Relaxed surfaces of NbMnSi (P-62m)

Miller indices refer to the conventional cell with roughly a = 6.3 Å, c = 3.5 Å. A slab's termination, or an adsorbate's site, needn't be the most stable one. Unless it was free, the lattice is the bulk crystal's, which may come from another functional.

A (11-21) slab (30 Mn, 30 Nb and 30 Si atoms), relaxed in PBEsol with the first 30 atoms held:
90
Lattice="9.4201 0 0 0 11.0116 0 0 0 25.3632" pbc="T T F"
Nb 6.472 2.26 10.726
Nb 1.762 3.246 10.726
Nb 1.762 7.766 10.726
Nb 6.472 8.752 10.726
Si 9.018 1.838 10.934
Si 4.308 3.668 10.934
Si 4.308 7.343 10.934
Si 9.018 9.174 10.934
Si 3.022 0 12.098
Mn 5.362 0 12.083
Mn 0.652 5.506 12.083
Si 7.732 5.506 12.098
Nb 8.114 0 12.516
Nb 3.404 5.506 12.516
Mn 1.22 1.35 12.702
Mn 5.93 4.156 12.702
Mn 5.93 6.856 12.702
Mn 1.22 9.662 12.702
Nb 3.915 2.26 13.072
Nb 8.625 3.246 13.072
Nb 8.625 7.766 13.072
Nb 3.915 8.752 13.072
Si 6.461 1.838 13.281
Si 1.751 3.668 13.281
Si 1.751 7.343 13.281
Si 6.461 9.174 13.281
Si 0.464 0 14.445
Mn 2.805 0 14.429
Si 5.174 5.506 14.445
Mn 7.515 5.506 14.429
Si 7.831 0 7.271
Si 3.121 5.506 7.271
Mn 0.719 0 7.721
Mn 5.429 5.506 7.721
Nb 3.777 0 8.072
Nb 8.487 5.506 8.072
Mn 6.123 1.344 8.168
Mn 1.413 4.162 8.168
Mn 1.413 6.85 8.168
Mn 6.123 9.667 8.168
Si 2.048 1.88 8.31
Si 6.758 3.626 8.31
Si 6.758 7.386 8.31
Si 2.048 9.132 8.31
Nb 8.887 2.184 8.44
Nb 4.177 3.322 8.44
Nb 4.177 7.69 8.44
Nb 8.887 8.828 8.44
Mn 7.963 0 9.715
Mn 3.253 5.506 9.715
Si 5.608 0 9.892
Si 0.898 5.506 9.892
Nb 1.261 0 10.131
Nb 5.971 5.506 10.131
Mn 3.752 1.352 10.262
Mn 8.462 4.154 10.262
Mn 8.462 6.858 10.262
Mn 3.752 9.66 10.262
Nb 5.683 0 14.932
Nb 0.973 5.506 14.932
Mn 8.038 1.33 15.172
Mn 3.328 4.176 15.172
Mn 3.328 6.835 15.172
Mn 8.038 9.682 15.172
Nb 1.359 2.246 15.408
Nb 6.069 3.26 15.408
Nb 6.069 7.752 15.408
Nb 1.359 8.765 15.408
Si 3.921 1.808 15.525
Si 8.631 3.698 15.525
Si 8.631 7.314 15.525
Si 3.921 9.204 15.525
Mn 0.346 0 16.826
Mn 5.056 5.506 16.826
Nb 3.114 0 17.145
Si 7.449 0 17.13
Si 2.739 5.506 17.13
Nb 7.824 5.506 17.145
Mn 5.618 1.412 17.186
Mn 0.908 4.094 17.186
Mn 0.908 6.918 17.186
Mn 5.618 9.6 17.186
Nb 8.32 2.397 17.595
Nb 3.61 3.109 17.595
Nb 3.61 7.903 17.595
Nb 8.32 8.615 17.595
Si 1.402 1.811 18.022
Si 6.112 3.694 18.022
Si 6.112 7.317 18.022
Si 1.402 9.2 18.022

A (20-21) slab (30 Mn, 30 Nb and 30 Si atoms, net moment 0.6 μB), relaxed in PBEsol with the first 28 atoms held:
90
Lattice="9.4201 0 0 -4.3056 11.9698 0 0 0 25.5725" pbc="T T F"
Si 1.751 0.614 10.99
Nb 3.404 2.604 11.006
Si -0.402 6.599 10.99
Nb 1.251 8.589 11.006
Mn 5.93 3.773 11.707
Mn 3.778 9.758 11.707
Si 1.751 3.995 12.43
Nb -0.795 4.465 12.404
Si -0.402 9.98 12.43
Nb -2.948 10.45 12.404
Mn 3.373 0.369 12.807
Si 5.174 1.848 12.781
Mn 7.515 1.854 12.766
Nb 3.915 5.372 12.791
Mn 1.22 6.354 12.807
Si 3.022 7.833 12.781
Mn 5.362 7.839 12.766
Nb 1.762 11.357 12.791
Si 6.461 5.679 13.148
Si 4.308 11.664 13.148
Nb 0.847 1.684 13.165
Nb -1.306 7.669 13.165
Mn 3.373 2.853 13.865
Mn 1.22 8.838 13.865
Si -0.806 3.075 14.589
Nb 6.068 3.545 14.563
Si -2.959 9.06 14.589
Nb 3.915 9.53 14.563
Mn 1.654 5.538 7.546
Si 6.847 5.832 8.029
Si 4.693 11.736 8.032
Si 0.635 3.524 8.193
Nb 6.505 0.364 8.273
Nb 4.312 6.284 8.271
Si -1.427 9.802 8.277
Mn 6.278 8.135 8.544
Nb 1.652 1.199 8.6
Mn 2.996 3.75 8.632
Nb -0.511 7.332 8.603
Si 2.111 7.625 8.632
Mn 0.908 9.723 8.64
Si 4.246 1.639 8.654
Mn 8.301 2 8.659
Nb 5.949 3.556 8.93
Nb 3.78 9.532 8.986
Mn -0.91 4.752 9.425
Mn -3.128 10.708 9.526
Nb 1.724 5.381 10.215
Nb -0.415 11.413 10.197
Si 4.295 4.894 10.33
Si 2.145 10.906 10.33
Mn 0.759 2.8 10.488
Mn -1.424 8.79 10.511
Nb 8.625 0.342 10.638
Mn 5.992 1.323 10.552
Nb 6.471 6.285 10.641
Mn 3.807 7.28 10.582
Si 7.789 2.856 10.67
Si 5.627 8.772 10.663
Si 2.571 0.932 14.91
Nb 1.349 4.475 14.938
Si 0.385 6.924 14.916
Nb -0.818 10.444 14.937
Mn 4.946 0.933 14.971
Mn 2.768 6.913 14.989
Mn -1.43 5.39 15.09
Mn -3.581 11.397 15.068
Si 3.918 4.758 15.234
Si 1.751 10.748 15.251
Nb 7.71 0.807 15.379
Nb 5.58 6.776 15.385
Mn 0.835 2 16.056
Mn -1.399 7.936 16.13
Nb 3.531 2.67 16.623
Nb 1.306 8.66 16.611
Si 6.058 2.252 16.919
Si 3.829 8.286 16.929
Mn 3.463 10.657 16.925
Nb -1.086 3.584 16.978
Mn 5.616 4.651 16.969
Mn 0.422 5.954 17
Nb -3.356 9.692 16.979
Mn -1.81 11.967 17.006
Si 0.112 0.212 17.297
Nb 3.083 5.832 17.31
Nb 0.734 11.849 17.26
Si -1.89 6.022 17.359
Si 1.432 3.843 17.537
Si -0.814 9.809 17.551
Mn 5.531 7.042 18.014

A (10-11) slab (24 Mn, 24 Nb and 24 Si atoms), relaxed in PBEsol with the first 28 atoms held:
72
Lattice="7.2529 0 0 1.6607 11.4255 0 0 0 26.2706" pbc="T T F"
Si 2.274 1.096 11.05
Si 6.731 6.809 11.05
Nb 7.05 0.522 11.541
Si 5.89 2.869 11.534
Nb 4.254 6.235 11.541
Si 3.094 8.582 11.534
Si 2.274 4.639 12.03
Si 6.731 10.351 12.03
Mn 4.381 1.26 12.286
Mn 1.585 6.973 12.286
Nb 7.05 4.878 12.747
Nb 4.254 10.591 12.747
Mn 4.381 3.862 13.007
Mn 1.585 9.575 13.007
Nb 1.93 2.39 13.264
Nb 6.387 8.103 13.264
Mn 6.439 2.262 13.727
Mn 3.643 7.975 13.727
Si 0.614 0.284 13.987
Si 5.07 5.996 13.987
Si 4.229 2.056 14.472
Nb 2.594 5.422 14.478
Si 1.433 7.769 14.472
Nb 7.05 11.135 14.478
Si 0.614 3.826 14.967
Si 5.07 9.538 14.967
Mn 2.72 0.447 15.224
Mn 7.177 6.16 15.224
Nb 5.182 3.948 7.728
Nb 2.386 9.661 7.728
Si 3.962 1.777 8.049
Si 1.166 7.49 8.049
Mn 2.586 3.747 8.106
Mn 7.042 9.46 8.106
Si 7.576 3.726 8.452
Si 4.78 9.439 8.452
Nb 1.463 1.372 8.729
Nb 5.919 7.085 8.729
Si 3.82 5.619 8.967
Si 8.277 11.332 8.967
Mn 6.015 2.149 9.316
Mn 3.219 7.861 9.316
Nb 1.409 5.681 9.848
Nb 5.866 11.393 9.848
Mn 6.009 4.682 10.004
Mn 3.213 10.395 10.004
Nb 3.612 3.238 10.333
Nb 8.069 8.951 10.333
Mn 0.859 3.072 10.698
Mn 5.315 8.785 10.698
Nb 5.384 4.079 15.707
Nb 2.588 9.791 15.707
Mn 2.736 3.066 16.02
Mn 7.193 8.779 16.02
Nb 0.352 1.592 16.18
Nb 4.809 7.305 16.18
Mn 4.823 1.527 16.619
Mn 2.027 7.239 16.619
Si 3.368 5.383 17.051
Si 7.825 11.096 17.051
Nb 0.972 4.498 17.333
Nb 5.429 10.211 17.333
Si 2.747 1.116 17.488
Si 7.204 6.829 17.488
Mn 5.582 5.292 17.94
Mn 2.786 11.005 17.94
Si 6.236 2.936 18.02
Si 3.44 8.648 18.02
Nb 3.728 3.274 18.299
Nb 8.185 8.987 18.299
Mn 1.203 2.326 18.682
Mn 5.66 8.039 18.682

A (11-20) slab (12 Mn, 12 Nb and 12 Si atoms, net moment 5.2 μB), relaxed in PBEsol with the first 13 atoms held:
36
Lattice="3.4705 0 0 0 11.0116 0 0 0 26.6766" pbc="T T F"
Si 1.735 5.506 11.347
Si 0 1.838 11.359
Si 0 9.174 11.359
Nb 1.735 0 11.913
Nb 1.735 3.246 12.669
Nb 1.735 7.766 12.669
Mn 0 5.506 12.918
Mn 0 1.35 13.759
Mn 0 9.662 13.759
Si 1.735 0 14.532
Si 0 3.668 14.544
Si 0 7.343 14.544
Nb 1.735 5.506 15.098
Mn 0 1.415 7.436
Mn 0 9.597 7.436
Si 1.735 0 8.072
Si 0 3.688 8.147
Si 0 7.324 8.147
Nb 1.735 5.506 8.773
Nb 1.735 2.249 9.491
Nb 1.735 8.763 9.491
Mn 0 0 9.722
Mn 0 4.158 10.569
Mn 0 6.854 10.569
Nb 1.735 2.289 15.851
Nb 1.735 8.723 15.851
Mn 0 0 16.191
Mn 0 4.137 16.939
Mn 0 6.875 16.939
Si 1.735 5.506 17.653
Si 0 1.913 17.811
Si 0 9.099 17.811
Nb 1.735 0 17.958
Nb 1.735 3.368 18.966
Nb 1.735 7.644 18.966
Mn 0 5.506 19.235
